Relaxed structures: F-43m SiGe(110) on F-43m GaSb(110)

4 cells of SiGe(110) on 3 of GaSb(110), with [1-10] along [1-1-2]; the film is strained by −4.3% and −4.3% in the plane and +3.1% along its normal. The learned potential PET-MAD placed the film on the substrate, for up to three pairs of terminations. DFT then relaxed up to 6 Å on each side of the interface, with the rest of the substrate held and the rest of the film rigid, and the same atoms of each slab alone.

The interface (Ga33Ge48H8Sb33Si48), relaxed in r2SCAN+rVV10:
170
Lattice="4.3202 6.1097 0 -8.6404 6.1097 0 0 0 60.48" pbc="T T F"
Sb -2.166 1.736 6.535
Sb -6.486 7.846 6.535
Sb -2.166 7.846 6.535
Ga -0.007 0.458 7.315
Ga -4.328 6.568 7.315
Ga -0.007 6.568 7.315
Ga -2.155 3.026 8.873
Ga -6.476 9.136 8.873
Ga -2.156 9.136 8.873
Sb -4.317 4.568 9.001
Sb 0.003 4.568 9.001
Sb -4.317 10.677 9.001
Ga 0.003 0.015 11.144
Sb -2.157 1.552 11.108
Ga -4.317 6.124 11.144
Ga 0.003 6.124 11.144
Sb -6.477 7.662 11.108
Sb -2.157 7.662 11.108
Ga -2.16 3.055 13.29
Ga 2.16 3.055 13.29
Sb -4.32 4.582 13.29
Sb 0 4.582 13.29
Ga -2.16 9.165 13.29
Sb -4.32 10.692 13.29
Ga 0 0 15.45
Sb -2.16 1.527 15.45
Ga -4.32 6.11 15.45
Ga 0 6.11 15.45
Sb -6.48 7.637 15.45
Sb -2.16 7.637 15.45
Ga -2.16 3.055 17.61
Ga 2.16 3.055 17.61
Sb -4.32 4.582 17.61
Sb 0 4.582 17.61
Ga -2.16 9.165 17.61
Sb -4.32 10.692 17.61
Ga 0 0 19.77
Sb -2.16 1.527 19.77
Ga -4.32 6.11 19.77
Ga 0 6.11 19.77
Sb -6.48 7.637 19.77
Sb -2.16 7.637 19.77
Ga -2.16 3.055 21.93
Ga 2.16 3.055 21.93
Sb -4.32 4.582 21.93
Sb 0 4.582 21.93
Ga -2.16 9.165 21.93
Sb -4.32 10.692 21.93
Ga -0.035 0.072 24.008
Sb -6.475 7.62 24.048
Sb -2.178 7.603 24.044
Ga -4.325 6.079 24.077
Ga 0.013 6.123 24.146
Sb -2.17 1.59 24.165
Ga 2.114 3.098 26.127
Ga -2.265 9.165 26.14
Sb -4.378 10.7 26.071
Sb -4.389 4.479 26.156
Ga -2.147 3.108 26.398
Sb 0.011 4.627 26.402
Sb -2.187 7.409 28.05
Sb -6.388 7.587 28.169
Ga -4.379 5.935 28.299
Ga -4.143 12.069 28.252
Sb -2.093 1.719 28.742
Ga -0.036 5.308 29.017
Si -4.111 4.83 30.427
Si 1.852 4.841 30.539
Si -1.925 7.765 30.548
Ge -6.74 8.615 30.564
Ge 0.279 8.596 30.605
Ge -4.526 11.615 30.596
Si -0.325 1.748 30.733
Ge -1.862 5.418 30.71
Ge -5.328 5.472 32.43
Ge -3.209 8.552 32.447
Si -5.452 7.811 32.454
Si -3.257 10.877 32.48
Ge 1.116 5.499 32.695
Si 1.054 7.84 32.72
Ge -1.091 2.477 32.812
Si -1.081 4.786 32.805
Si -4.409 4.802 34.562
Si 2.203 4.762 34.636
Si -2.266 7.868 34.565
Ge -6.39 8.54 34.559
Ge -0.056 8.585 34.649
Ge -4.22 11.576 34.568
Si 0.05 1.676 34.674
Ge -2.212 5.553 34.684
Ge -1.058 2.452 36.62
Si -1.11 4.781 36.62
Ge -5.378 5.507 36.62
Ge 1.102 5.507 36.62
Si -5.43 7.836 36.62
Si 1.05 7.836 36.62
Ge -3.218 8.562 36.62
Si -3.27 10.891 36.62
Si -0.03 1.726 38.637
Si -4.35 4.781 38.637
Si 2.13 4.781 38.637
Ge -2.138 5.507 38.637
Si -2.19 7.836 38.637
Ge -6.458 8.562 38.637
Ge 0.022 8.562 38.637
Ge -4.298 11.617 38.637
Ge -1.058 2.452 40.654
Si -1.11 4.781 40.654
Ge -5.378 5.507 40.654
Ge 1.102 5.507 40.654
Si -5.43 7.836 40.654
Si 1.05 7.836 40.654
Ge -3.218 8.562 40.654
Si -3.27 10.891 40.654
Si -0.03 1.726 42.67
Si -4.35 4.781 42.67
Si 2.13 4.781 42.67
Ge -2.138 5.507 42.67
Si -2.19 7.836 42.67
Ge -6.458 8.562 42.67
Ge 0.022 8.562 42.67
Ge -4.298 11.617 42.67
Ge -1.058 2.452 44.687
Si -1.11 4.781 44.687
Ge -5.378 5.507 44.687
Ge 1.102 5.507 44.687
Si -5.43 7.836 44.687
Si 1.05 7.836 44.687
Ge -3.218 8.562 44.687
Si -3.27 10.891 44.687
Si -0.03 1.726 46.703
Si -4.35 4.781 46.703
Si 2.13 4.781 46.703
Ge -2.138 5.507 46.703
Si -2.19 7.836 46.703
Ge -6.458 8.562 46.703
Ge 0.022 8.562 46.703
Ge -4.298 11.617 46.703
Ge -1.057 2.454 48.715
Si -1.11 4.782 48.716
Ge -5.378 5.508 48.715
Ge 1.103 5.509 48.715
Si -5.43 7.837 48.716
Si 1.051 7.837 48.716
Ge -3.217 8.563 48.715
Si -3.27 10.892 48.716
Si -0.036 1.732 50.731
Si -4.356 4.787 50.731
Si 2.124 4.787 50.731
Ge -2.134 5.506 50.726
Si -2.196 7.842 50.731
Ge -6.454 8.561 50.726
Ge 0.026 8.561 50.726
Ge -4.294 11.616 50.726
Ge -1.068 2.461 52.736
Si -1.116 4.786 52.742
Ge -5.388 5.515 52.736
Ge 1.092 5.515 52.736
Si -5.436 7.841 52.742
Si 1.045 7.841 52.742
Ge -3.228 8.57 52.736
Si -3.276 10.896 52.742
H -0.28 1.904 53.928
H -4.6 4.958 53.928
H 1.881 4.958 53.928
H -1.893 5.34 53.888
H -2.44 8.013 53.928
H -6.214 8.395 53.888
H 0.267 8.395 53.888
H -4.054 11.45 53.888

The strained slab of F-43m SiGe(110) alone (Ge48H8Si48), relaxed in r2SCAN+rVV10:
104
Lattice="4.3202 6.1097 0 -8.6404 6.1097 0 0 0 38.4" pbc="T T F"
Ge -1.71 5.574 7.326
Ge -6.376 8.139 7.326
Ge 0.45 8.629 7.326
Ge -4.216 11.195 7.327
Si 0.195 1.16 8.187
Si 2.355 4.214 8.188
Si -3.74 4.76 8.186
Si -1.58 7.815 8.186
Si -1.268 4.687 9.634
Si 0.893 7.742 9.634
Si -5.393 8.017 9.636
Si -3.233 11.071 9.635
Ge -1.161 2.331 9.745
Ge 0.999 5.386 9.745
Ge -5.296 5.647 9.745
Ge -3.136 8.701 9.745
Ge -2.155 5.503 11.721
Ge -6.461 8.581 11.722
Ge 0.005 8.558 11.721
Ge -4.301 11.635 11.722
Si -0.054 1.742 11.776
Si -4.373 4.797 11.776
Si 2.106 4.797 11.776
Si -2.213 7.852 11.776
Ge -1.087 2.47 13.769
Si -1.139 4.799 13.77
Ge -5.407 5.525 13.769
Ge 1.073 5.525 13.769
Si -5.459 7.854 13.77
Si 1.021 7.854 13.77
Ge -3.247 8.58 13.769
Si -3.299 10.909 13.77
Si -0.059 1.744 15.786
Si -4.379 4.799 15.786
Si 2.101 4.799 15.786
Ge -2.167 5.525 15.786
Si -2.219 7.854 15.786
Ge -6.487 8.58 15.786
Ge -0.007 8.58 15.786
Ge -4.327 11.635 15.786
Ge -1.087 2.47 17.803
Si -1.139 4.799 17.803
Ge -5.407 5.525 17.803
Ge 1.073 5.525 17.803
Si -5.459 7.854 17.803
Si 1.021 7.854 17.803
Ge -3.247 8.58 17.803
Si -3.299 10.909 17.803
Si -0.059 1.744 19.819
Si -4.379 4.799 19.819
Si 2.101 4.799 19.819
Ge -2.167 5.525 19.819
Si -2.219 7.854 19.819
Ge -6.487 8.58 19.819
Ge -0.007 8.58 19.819
Ge -4.327 11.635 19.819
Ge -1.087 2.47 21.836
Si -1.139 4.799 21.836
Ge -5.407 5.525 21.836
Ge 1.073 5.525 21.836
Si -5.459 7.854 21.836
Si 1.021 7.854 21.836
Ge -3.247 8.58 21.836
Si -3.299 10.909 21.836
Si -0.059 1.744 23.852
Si -4.379 4.799 23.852
Si 2.101 4.799 23.852
Ge -2.167 5.525 23.852
Si -2.219 7.854 23.852
Ge -6.487 8.58 23.852
Ge -0.007 8.58 23.852
Ge -4.327 11.635 23.852
Ge -1.086 2.471 25.864
Si -1.138 4.8 25.865
Ge -5.406 5.526 25.864
Ge 1.074 5.526 25.864
Si -5.458 7.855 25.865
Si 1.022 7.855 25.865
Ge -3.246 8.581 25.864
Si -3.298 10.91 25.865
Si -0.065 1.75 27.88
Si -4.385 4.804 27.88
Si 2.095 4.805 27.88
Ge -2.163 5.524 27.875
Si -2.225 7.859 27.88
Ge -6.483 8.579 27.875
Ge -0.003 8.579 27.875
Ge -4.323 11.634 27.875
Ge -1.096 2.478 29.885
Si -1.144 4.804 29.892
Ge -5.417 5.533 29.885
Ge 1.064 5.533 29.885
Si -5.465 7.859 29.892
Si 1.016 7.859 29.892
Ge -3.256 8.588 29.885
Si -3.304 10.914 29.892
H -1.922 5.358 31.037
H -6.242 8.413 31.037
H 0.238 8.413 31.037
H -4.082 11.468 31.037
H -0.308 1.921 31.077
H -4.628 4.976 31.077
H 1.852 4.976 31.077
H -2.468 8.031 31.077
